Relaxed structures from a DFT study of interstitial H in amorphous In-Ga oxide (In:Ga = 1:1)

They can include metastable forms and reference structures, such as a clean host or a free molecule. Learned potentials proposed many of the starting structures, and made any amorphous part.

A periodic cell (Ga36HIn36O108, charge -1), relaxed in HSE06:
181
Lattice="13.2056 0 0 0 13.2056 0 0 0 13.2056" pbc="T T T"
O 12.264 3.23 0.133
Ga 1.821 6.415 0.188
In 6.485 12.915 0.476
O 7.434 4.502 0.564
In 10.518 4.573 0.592
Ga 12.48 8.642 0.603
O 6.163 8.751 0.621
In 1.109 3.222 0.731
Ga 5.634 4.804 0.669
O 4.575 3.255 0.795
O 9.324 6.479 0.894
O 2.883 7.668 0.982
Ga 2.326 9.409 0.974
O 7.007 1.57 1.219
O 1.603 11.87 1.321
O 9.622 2.598 1.394
O 11.72 11.146 1.425
O 1.672 5.119 1.502
O 4.664 0.148 1.631
In 11.434 1.595 1.646
O 0.59 9.396 1.634
O 7.685 11.534 1.601
Ga 7.311 9.722 1.666
O 2.324 1.821 1.934
O 9.119 9.368 1.898
O 5.227 6.022 1.966
In 4.752 8.101 2.038
Ga 4.19 1.907 2.086
Ga 9.871 7.696 2.122
O 11.668 8.078 2.138
O 3.662 9.996 2.087
H 7.319 4.541 2.171
In 9.721 11.347 2.32
Ga 0.125 11.488 2.384
O 13.118 2.649 2.497
In 3.529 11.954 2.548
O 10.861 4.892 2.608
O 10.037 0.224 2.682
O 12.885 0.058 2.895
In 8.271 1.584 2.914
O 6.421 9.057 3.129
Ga 1.047 1.308 3.222
O 7.174 4.563 3.159
In 2.325 5.81 3.441
Ga 12.928 8.616 3.455
Ga 5.598 5.515 3.687
O 3.771 7.322 3.739
O 9.379 7.123 3.788
O 4.627 1.946 3.906
In 12.244 4.03 3.852
In 9.117 5.03 3.89
O 0.211 10.443 3.949
O 0.734 7.201 3.952
O 4.026 4.621 4.109
O 2.203 12.382 4.057
O 9.131 2.984 4.248
Ga 6.147 0.802 4.332
In 11.232 0.064 4.447
O 10.323 11.223 4.419
O 0.952 4.585 4.639
Ga 6.978 8.45 4.734
O 4.817 12.536 4.656
O 11.752 2.148 4.773
O 6.436 6.697 4.836
O 1.76 1.68 4.853
O 11.67 8.752 4.888
O 11.55 5.37 5.332
Ga 10.068 7.877 5.329
O 7.491 11.796 5.264
Ga 3.081 0.369 5.354
Ga 4.308 3.251 5.387
O 8.567 9.04 5.445
Ga 1.522 11.092 5.369
Ga 10.111 2.377 5.619
In 3.935 8.099 5.606
Ga 11.962 10.488 5.633
Ga 5.757 11.221 5.647
O 5.664 9.354 5.719
O 12.564 12.346 5.666
O 9.607 0.604 5.779
In 0.154 6.343 5.815
Ga 9.027 10.802 5.783
O 8.735 5.362 5.886
O 2.769 9.796 5.869
O 5.937 3.809 6.029
O 6.643 1.19 6.138
In 1.21 3.212 6.243
O 2.235 6.907 6.388
O 3.86 1.65 6.48
Ga 8.043 0.133 6.639
O 2.229 12.447 6.64
In 6.853 5.652 6.708
O 0.327 10.34 6.687
O 3.112 4.017 6.758
O 4.826 6.644 7.006
O 10.419 7.328 7.006
O 10.587 10.349 6.964
In 10.386 5.171 7.097
O 10.341 3.073 7.247
Ga 6.705 2.676 7.37
Ga 3.258 5.736 7.438
O 5.443 11.545 7.416
O 0.32 1.878 7.532
O 0.113 4.713 7.509
O 13.169 7.612 7.511
In 1.628 8.913 7.513
O 8.538 11.722 7.517
In 13.115 13.073 7.5
O 7.357 7.207 8.074
In 3.548 11.882 8.147
O 7.371 4.232 8.221
O 11.097 13.107 8.217
O 8.024 1.314 8.283
Ga 3.705 2.112 8.307
In 11.392 8.48 8.439
O 3.478 8.706 8.507
Ga 10.258 11.498 8.509
In 5.445 7.95 8.664
In 10.05 1.669 8.787
O 5.444 2.496 8.77
In 6.988 11.186 8.879
In 0.557 6.181 9.04
In 13.061 3.206 9.107
O 10.052 5.662 9.059
O 2.591 5.773 9.134
O 3.439 0.477 9.179
O 0.788 12.373 9.225
Ga 8.675 6.912 9.293
O 2.327 2.83 9.353
O 11.508 10.417 9.506
O 9.646 8.425 9.617
O 1.043 9.492 9.581
O 6.349 9.482 9.75
O 11.038 3.274 9.843
O 5.275 6.245 9.805
O 6.084 12.644 9.916
In 6.347 4.521 10.027
O 12.407 7.379 9.972
Ga 13.199 10.927 10.021
O 3.604 11.097 10.003
O 8.939 11.332 10.01
In 6.615 1.321 10.237
In 1.691 0.888 10.291
O 13.066 1.643 10.487
O 0.531 4.651 10.463
In 2.862 9.285 10.508
Ga 2.408 4.335 10.612
O 10.119 0.812 10.691
Ga 9.99 4.705 10.661
O 8.214 5.777 10.786
O 4.35 4.081 11.032
O 7.225 3.027 11.088
In 4.407 12.529 11.217
In 9.698 9.59 11.302
Ga 9.125 12.665 11.332
Ga 4.361 6.426 11.384
O 4.357 8.289 11.447
In 11.471 2.109 11.694
Ga 12.021 7.068 11.671
O 5.029 1.222 11.845
O 2.645 5.92 11.846
In 6.068 9.461 11.857
O 13.085 11.421 11.879
O 2.456 13.074 11.92
O 10.951 5.674 11.966
O 8.027 8.617 12.038
O 7.777 0.396 12.086
O 9.752 3.469 12.1
Ga 4.075 2.71 12.239
O 2.229 2.946 12.188
O 11.352 8.717 12.37
O 9.985 11.41 12.421
O 5.748 6.039 12.517
O 2.266 10.061 12.467
O 5.561 11.39 12.552
In 7.809 6.594 12.696
Ga 1.549 11.74 12.684
Ga 11.653 11.937 12.941
In 8.055 2.594 12.97
O 0.18 7.192 12.969
O 11.745 0.519 13.133

A periodic cell (Ga36In36O108), relaxed in r2SCAN:
180
Lattice="13.2056 0 0 0 13.2056 0 0 0 13.2056" pbc="T T T"
O 12.237 3.252 0.125
Ga 1.855 6.492 0.173
O 7.828 4.453 0.362
In 10.245 4.579 0.527
Ga 12.49 8.618 0.565
In 6.511 12.852 0.561
In 1.084 3.346 0.672
O 6.238 8.845 0.703
O 4.85 3.27 0.783
O 9.352 6.605 0.828
Ga 2.32 9.486 1.034
Ga 6.114 4.774 1.055
O 2.82 7.73 1.098
O 9.706 2.463 1.162
O 7.04 1.516 1.319
O 1.636 11.934 1.412
O 4.627 0.133 1.533
O 1.613 5.216 1.49
O 11.709 11.247 1.534
In 11.569 1.642 1.618
O 0.545 9.464 1.607
Ga 7.342 9.771 1.816
O 7.7 11.597 1.768
O 2.395 1.968 1.931
O 5.033 6.074 1.881
Ga 4.3 1.929 1.966
In 4.771 8.155 2.036
O 9.157 9.435 1.988
Ga 9.873 7.741 2.114
O 11.693 8.037 2.123
O 3.641 10.007 2.204
Ga 0.126 11.627 2.433
O 13.137 2.854 2.505
In 9.75 11.397 2.455
O 10.495 4.742 2.6
In 8.494 1.743 2.691
In 3.599 11.976 2.667
O 10.072 0.284 2.763
O 12.919 0.229 2.91
O 6.772 4.544 2.905
Ga 1.072 1.523 3.141
O 6.426 9.121 3.279
In 2.312 5.903 3.381
Ga 12.956 8.713 3.373
Ga 5.392 5.633 3.648
In 8.637 5.048 3.721
O 9.281 7.1 3.723
O 4.795 2.008 3.759
In 12.104 4.265 3.767
O 3.951 7.259 3.822
O 0.897 7.408 3.895
O 0.221 10.53 3.963
O 3.869 4.638 4.155
O 2.21 12.441 4.174
O 8.61 2.949 4.283
O 4.99 12.168 4.409
In 11.276 0.211 4.54
O 10.428 11.246 4.521
O 11.476 2.394 4.633
O 0.837 4.731 4.631
O 6.589 6.56 4.775
Ga 7.111 8.323 4.773
Ga 5.354 0.683 4.919
O 1.509 1.85 4.886
O 11.752 8.72 4.874
O 11.545 5.782 5.175
Ga 10.219 7.634 5.245
O 7.631 11.673 5.217
Ga 4.295 3.241 5.266
Ga 1.536 11.055 5.404
Ga 9.837 2.504 5.538
O 8.705 8.919 5.459
Ga 5.917 10.989 5.536
Ga 2.489 0.473 5.56
Ga 11.98 10.521 5.602
O 9.587 0.67 5.75
In 0.198 6.605 5.722
In 3.943 8.059 5.695
O 12.62 12.437 5.697
O 8.856 5.222 5.802
Ga 9.123 10.659 5.838
O 5.792 9.166 5.888
O 2.804 9.789 5.918
O 6.745 1.152 5.959
O 5.879 3.74 6.03
O 3.993 1.384 6.11
In 0.947 3.386 6.244
O 2.289 6.751 6.324
Ga 8.061 0.008 6.527
In 6.947 5.557 6.657
O 0.315 10.353 6.697
O 2.099 12.398 6.802
O 3.09 3.752 6.864
In 10.59 5.157 7.047
O 4.866 6.514 7.011
O 10.432 7.307 7.019
O 10.69 10.321 7.042
O 10.271 3.081 7.176
O 5.572 11.628 7.243
Ga 6.711 2.622 7.328
Ga 3.288 5.628 7.422
O 13.054 4.766 7.525
O 0.054 7.708 7.514
O 8.589 11.664 7.512
O 0.366 1.902 7.572
In 13.099 13.064 7.609
In 1.67 9.06 7.653
O 7.406 7.167 7.973
O 7.943 1.246 8.193
O 7.394 4.164 8.191
In 3.786 12.056 8.16
O 11.055 13.129 8.207
Ga 3.56 2.407 8.3
In 11.39 8.552 8.38
O 3.532 8.696 8.546
O 5.355 2.477 8.627
In 5.522 7.931 8.598
Ga 10.264 11.514 8.561
In 9.983 1.692 8.737
O 3.25 0.681 8.901
In 7.002 11.206 8.874
O 10.134 5.651 8.997
In 0.535 6.247 9.024
O 2.568 5.736 9.08
In 13.116 3.248 9.205
Ga 8.767 6.91 9.16
O 0.675 12.396 9.381
O 2.237 2.96 9.479
O 9.604 8.49 9.516
O 11.473 10.45 9.64
O 1.088 9.495 9.703
O 6.262 9.533 9.733
O 11.063 3.24 9.759
O 5.835 12.638 9.762
O 5.383 6.367 9.916
O 12.354 7.441 9.94
In 6.426 4.598 10.022
O 3.464 11.24 10.002
O 8.882 11.371 10.028
In 6.444 1.31 10.121
Ga 13.195 10.898 10.161
In 1.708 0.89 10.302
O 0.503 4.798 10.537
O 13.12 1.705 10.595
Ga 10.018 4.678 10.571
In 2.982 9.325 10.572
O 10.06 0.823 10.67
Ga 2.41 4.465 10.688
O 8.254 5.77 10.653
O 7.22 2.957 10.95
O 4.413 4.184 10.968
In 9.761 9.611 11.247
In 4.373 12.507 11.364
Ga 9.104 12.68 11.361
Ga 4.529 6.413 11.554
Ga 12.007 7.036 11.638
O 4.401 8.303 11.637
O 4.953 1.289 11.748
In 11.441 2.096 11.691
O 10.884 5.677 11.925
O 2.728 6.03 11.851
In 6.145 9.444 11.884
O 9.751 3.414 11.958
O 8.078 8.639 11.98
O 13.095 11.33 12.022
O 2.439 13.15 11.994
O 7.694 0.369 12.092
O 2.337 3.134 12.244
Ga 4.196 2.885 12.258
O 11.338 8.7 12.361
O 9.97 11.425 12.444
O 2.399 10.177 12.535
O 5.93 5.924 12.638
In 7.908 6.607 12.566
O 5.63 11.382 12.557
In 8.045 2.479 12.806
Ga 1.551 11.799 12.767
O 0.201 7.214 12.904
Ga 11.632 11.928 13.002
O 11.81 0.506 13.12
